Relaxed point defects in Hf4ZrN5 (I4/m)

Each is one defect in a periodic cell, named by the atoms that it adds and removes. Nearby atoms may have rearranged, and its site needn't be the most stable one. Unless it was free, the lattice is the bulk crystal's, which may come from another functional.

Ge in place of one Hf atom (GeHf31N40Zr8), relaxed in r2SCAN:
80
Lattice="-7.1798 7.1798 0 7.1798 0 9.0657 14.3596 14.3596 18.1314" pbc="T T T"
N -1.39 4.315 2.269
Hf -5.017 7.921 2.254
N 3.588 3.59 4.532
N 0.734 4.985 4.538
N -2.192 6.455 4.533
Hf -2.857 8.619 4.535
Hf 1.438 2.861 4.586
N 4.319 1.397 6.804
Zr 3.605 3.591 6.799
Hf 0.736 5.044 6.806
N 2.867 5.786 6.802
N 0.007 7.19 6.799
Hf 2.162 7.921 6.814
Hf -0.72 9.331 6.804
N -1.39 11.494 6.799
N 6.407 2.182 9.067
Hf 5.741 4.317 9.067
Hf 2.888 5.693 9.067
N 4.99 6.454 9.067
Zr 0.007 7.176 9.067
N 2.217 7.837 9.067
Hf 4.322 8.621 9.067
Ge 1.441 10.095 9.068
N 0.728 12.175 9.067
Hf 7.907 5.022 11.34
Hf 5.03 6.449 11.322
N 7.181 7.183 11.331
N 4.316 8.581 11.335
Hf 6.437 9.335 11.329
Zr 3.591 10.78 11.335
N 5.79 11.499 11.331
N 2.862 12.962 11.334
Hf 2.152 15.077 11.332
N 8.576 2.866 11.382
Hf 8.618 10.04 13.548
Hf 10.041 5.746 13.6
Zr 7.184 7.183 13.595
N 9.374 7.914 13.606
N 6.456 9.377 13.599
N 10.767 10.77 13.602
Hf 5.746 11.505 13.596
N 7.914 12.164 13.596
N 4.988 13.635 13.6
Zr 7.184 14.362 13.605
Hf 4.323 15.798 13.599
N 8.577 10.046 15.816
Hf 12.21 6.449 15.877
N 11.496 8.581 15.865
Zr 10.77 10.78 15.864
Hf 7.907 12.201 15.859
N 10.041 12.962 15.866
N 7.181 14.363 15.869
Hf 9.331 15.077 15.867
Hf 6.437 16.515 15.871
N 5.79 18.678 15.869
Zr 14.347 7.215 18.133
N 13.626 9.396 18.132
N 10.816 10.789 18.132
Hf 12.965 11.526 18.133
Hf 10.048 12.927 18.133
N 12.174 13.641 18.132
N 9.352 15.078 18.132
Hf 11.459 15.781 18.132
Hf 8.615 17.214 18.132
N 10.781 17.92 18.132
N 7.938 19.358 18.132
N 15.757 10.042 20.38
Hf 15.096 12.224 20.393
Hf 12.212 13.63 20.389
N 14.367 14.369 20.401
N 11.499 15.757 20.396
Hf 13.639 16.51 20.395
Zr 10.784 17.951 20.4
N 10.047 20.146 20.397
Hf 17.221 12.925 22.665
N 16.554 15.094 22.659
N 13.636 16.557 22.666
Hf 12.926 18.684 22.67
Hf 19.391 13.63 24.941
N 15.757 17.221 24.951

Ge in place of one Zr atom (GeHf32N40Zr7), relaxed in r2SCAN:
80
Lattice="-7.1798 7.1798 0 7.1798 0 9.0657 14.3596 14.3596 18.1314" pbc="T T T"
N -1.389 4.323 2.265
Hf -5.024 7.922 2.268
Hf 1.44 2.86 4.537
N 0.728 4.992 4.536
N -2.186 6.456 4.536
Hf -2.855 8.618 4.531
N 4.326 1.393 6.801
Zr 3.593 3.592 6.811
Hf 0.744 5.03 6.8
N 2.861 5.79 6.801
N 0.003 7.182 6.8
Hf 2.155 7.922 6.8
Hf -0.737 9.333 6.8
N -1.389 11.503 6.803
N 6.452 2.199 9.067
N 3.593 3.592 9.067
Hf 5.731 4.361 9.067
Hf 2.876 5.734 9.067
N 4.979 6.476 9.067
Ge 0.003 7.182 9.068
N 2.201 7.913 9.067
Hf 4.362 8.633 9.067
Hf 1.45 10.054 9.067
N 0.708 12.158 9.067
N 8.574 2.859 11.333
Hf 7.918 5.014 11.337
Hf 5.016 6.447 11.337
N 7.183 7.182 11.314
N 4.325 8.574 11.331
Hf 6.448 9.349 11.337
Zr 3.593 10.772 11.322
N 5.791 11.504 11.333
N 2.861 12.969 11.331
Hf 2.17 15.096 11.336
Hf 10.041 5.745 13.597
Zr 7.183 7.181 13.555
N 9.372 7.907 13.601
N 6.458 9.371 13.601
Hf 8.619 10.04 13.597
N 3.593 10.771 13.6
Hf 5.747 11.503 13.603
N 7.908 12.172 13.598
N 4.993 13.636 13.598
Zr 7.183 14.361 13.644
Hf 4.324 15.798 13.603
Hf 12.196 6.447 15.863
N 11.505 8.574 15.868
N 8.574 10.039 15.867
Zr 10.773 10.771 15.877
Hf 7.917 12.194 15.863
N 10.041 12.969 15.868
N 7.183 14.361 15.886
Hf 9.35 15.096 15.863
Hf 6.449 16.528 15.863
N 5.791 18.684 15.867
N 13.658 9.385 18.133
N 10.773 10.772 18.132
Hf 12.916 11.489 18.133
Hf 10.003 12.91 18.133
N 12.164 13.63 18.132
Zr 7.183 14.361 18.132
N 9.386 15.066 18.133
Hf 11.49 15.808 18.132
Hf 8.635 17.182 18.132
N 7.914 19.343 18.132
N 15.755 10.039 20.397
Hf 15.103 12.209 20.399
Hf 12.211 13.621 20.399
N 14.363 14.361 20.399
N 11.505 15.753 20.399
Hf 13.622 16.513 20.4
Zr 10.773 17.951 20.388
N 10.04 20.15 20.398
Hf 17.221 12.925 22.668
N 16.552 15.087 22.664
N 13.637 16.551 22.664
N 10.773 17.951 22.665
Hf 12.926 18.683 22.662
Hf 19.391 13.621 24.931
N 15.755 17.219 24.934

Ge in place of one N atom (GeHf32N39Zr8), relaxed in r2SCAN:
80
Lattice="-7.1798 7.1798 0 7.1798 0 9.0657 14.3596 14.3596 18.1314" pbc="T T T"
N -1.413 4.403 2.268
Hf -4.868 8.008 2.268
Hf 1.426 2.849 4.528
N 3.593 3.592 4.538
N 0.719 4.979 4.528
N -2.2 6.466 4.528
Hf -2.834 8.63 4.544
N 0.003 7.182 6.724
N 4.326 1.396 6.803
Zr 3.593 3.592 6.8
Hf 0.745 5.015 6.783
N 2.861 5.788 6.803
Hf 2.169 7.924 6.783
Hf -0.739 9.348 6.782
N -1.391 11.504 6.798
Zr 0.003 7.182 8.897
N 6.44 2.222 9.036
N 2.224 7.925 9.036
N 3.593 3.592 9.063
Hf 5.734 4.344 9.056
Hf 2.85 5.759 9.073
N 4.98 6.466 9.073
Zr 7.183 7.181 9.076
Hf 4.345 8.63 9.056
Hf 1.426 10.029 9.073
N 0.719 12.158 9.073
N 8.565 2.903 11.333
Hf 7.911 5.027 11.333
Hf 5.028 6.454 11.333
N 7.183 7.182 11.333
N 4.404 8.598 11.333
Hf 6.455 9.337 11.333
Zr 3.593 10.771 11.333
N 5.801 11.46 11.333
N 2.782 12.945 11.333
Hf 2.158 15.089 11.333
Hf 10.02 5.733 13.61
Zr 7.183 7.181 13.591
N 9.386 7.897 13.593
N 6.467 9.384 13.593
Hf 8.632 10.019 13.61
N 10.773 10.772 13.604
Hf 5.76 11.514 13.594
N 7.926 12.141 13.63
N 4.962 13.618 13.63
Hf 4.336 15.784 13.594
Zr 7.183 14.361 13.77
Hf 12.196 6.44 15.884
N 11.505 8.575 15.863
N 8.577 10.039 15.869
Zr 10.773 10.771 15.866
Hf 7.925 12.195 15.884
N 10.04 12.967 15.863
N 7.183 14.361 15.942
Hf 9.349 15.103 15.884
Hf 6.441 16.528 15.884
N 5.789 18.684 15.869
N 13.647 9.384 18.139
N 10.773 10.772 18.128
Hf 12.94 11.515 18.138
Hf 10.02 12.913 18.122
N 12.142 13.618 18.102
N 9.386 15.077 18.139
Hf 11.516 15.784 18.139
Hf 8.632 17.198 18.122
N 7.926 19.32 18.102
N 15.779 9.96 20.399
Hf 15.189 12.053 20.399
Hf 12.055 13.535 20.399
Ge 14.363 14.361 20.399
N 11.462 15.743 20.399
Hf 13.536 16.67 20.399
Zr 10.773 17.951 20.399
N 10.084 20.159 20.399
Hf 17.21 12.938 22.66
N 16.583 15.105 22.696
N 13.62 16.582 22.696
Hf 12.914 18.704 22.676
Hf 19.376 13.619 24.914
N 15.757 17.219 24.929
